Relaxed structures: InAs/In0.375Al0.625As0.4375Sb0.5625 on InP(001)

Each layer is strained to the substrate's lattice, and an alloy is one quasirandom cell.

Bulk In0.375Al0.625As0.4375Sb0.5625, strained in its (001) plane (10 Al, 7 As, 6 In and 9 Sb atoms), relaxed in r2SCAN+rVV10:
32
Lattice="8.3226 0 0 0 8.3226 0 0 0 12.5632" pbc="T T T"
In 0.064 0.091 0.594
Al 4.115 0.149 0.613
Al 4.234 4.042 0.726
Al 8.24 4.048 0.709
As 6.247 4.065 2.103
Sb 6.167 0.04 2.202
Sb 2.063 4.104 2.284
Sb 2.171 0.061 2.399
In 6.192 6.088 3.742
In 6.298 2.186 3.912
Al 2.121 6.208 3.882
Al 1.996 2.122 4.032
Sb 0.029 6.226 5.449
As 0.046 2.137 5.489
Sb 4.108 2.206 5.579
Sb 4.121 6.095 5.585
In 8.243 0.103 7.114
In 4.252 0.006 7.199
In 0.014 4.099 7.221
Al 4.162 4.128 7.33
As 2.169 4.094 8.758
As 6.167 4.126 8.757
Sb 2.061 0.037 8.863
As 6.27 0.064 8.851
Al 6.219 6.237 10.078
Al 2.108 6.084 10.164
Al 6.222 2.122 10.256
Al 2.1 2.217 10.346
As 8.306 2.224 11.633
As 4.174 2.136 11.72
Sb 8.303 6.104 11.654
Sb 4.18 6.224 11.766

A superlattice of the two layers (15 Al, 33 As, 33 In and 15 Sb atoms), relaxed in r2SCAN:
96
Lattice="8.3226 0 0 0 8.3226 0 0 0 37.7683" pbc="T T T"
In 0.013 0.061 0.74
In 0.039 4.117 0.771
In 4.168 8.303 0.844
In 4.145 4.175 0.926
As 2.06 0.002 2.378
As 6.281 0.01 2.362
As 2.045 4.155 2.44
As 6.294 4.155 2.38
In 6.277 6.247 3.942
In 2.078 2.061 3.982
In 6.253 2.078 3.959
In 2.055 6.258 3.973
As 4.171 2.079 5.531
As 8.32 2.076 5.548
As 4.174 6.245 5.501
As 8.318 6.246 5.56
In 8.32 0.004 7.122
In 4.165 4.17 7.093
In 8.321 4.157 7.117
In 4.167 8.315 7.095
As 2.087 0 8.674
As 6.237 0 8.677
As 2.088 4.162 8.678
As 6.237 4.161 8.683
In 2.077 6.245 10.249
In 6.243 6.247 10.249
In 2.078 2.078 10.25
In 6.242 2.075 10.251
As 4.161 2.062 11.816
As 8.32 2.073 11.831
As 8.319 6.248 11.825
As 4.161 6.259 11.813
In 4.173 4.161 13.348
In 8.304 4.165 13.393
In 4.153 8.321 13.413
In 8.322 8.318 13.417
As 2.099 4.165 14.909
As 6.215 4.167 14.958
As 2.079 8.315 14.998
As 6.233 8.318 14.99
In 2.088 2.12 16.509
In 6.219 2.093 16.54
In 2.108 6.196 16.529
In 6.202 6.231 16.556
As 4.137 2.102 18.142
As 0.007 2.179 18.074
As 0.006 6.129 18.065
As 4.139 6.227 18.193
Al 4.108 0.028 19.473
Al 8.27 4.16 19.513
In 0.062 8.308 19.505
Al 4.197 4.139 19.552
As 6.249 4.122 20.882
Sb 6.148 0.006 21.064
Sb 2.054 4.147 21.132
Sb 2.185 0.028 21.272
In 6.18 6.068 22.606
In 6.293 2.219 22.681
Al 1.989 2.132 22.838
Al 2.117 6.204 22.768
As 0.031 2.147 24.283
Sb 0.017 6.23 24.3
Sb 4.111 2.222 24.37
Sb 4.12 6.096 24.445
In 8.242 0.125 25.931
In 4.256 0.032 26.008
In 0.01 4.092 26.039
Al 4.162 4.116 26.15
As 2.17 4.086 27.564
As 6.163 4.119 27.566
Sb 2.065 0.04 27.673
As 6.267 0.069 27.662
Al 6.213 6.233 28.874
Al 2.113 6.077 28.963
Al 6.218 2.123 29.058
Al 2.103 2.219 29.149
As 8.303 2.238 30.414
Sb 8.3 6.089 30.437
As 4.178 2.139 30.517
Sb 4.183 6.218 30.567
In 0.074 0.093 31.898
Al 4.12 0.153 31.961
Al 4.248 4.035 32.091
Al 8.23 4.041 32.067
Sb 6.192 0.048 33.515
As 6.253 4.041 33.488
Sb 2.062 4.092 33.62
Sb 2.158 0.073 33.712
In 6.214 6.112 35.064
Al 2.101 6.217 35.171
In 6.326 2.138 35.29
Al 1.985 2.112 35.366
Sb 0.05 6.233 36.773
Sb 4.105 6.197 36.834
As 0.076 2.104 36.874
Sb 4.094 2.117 36.899
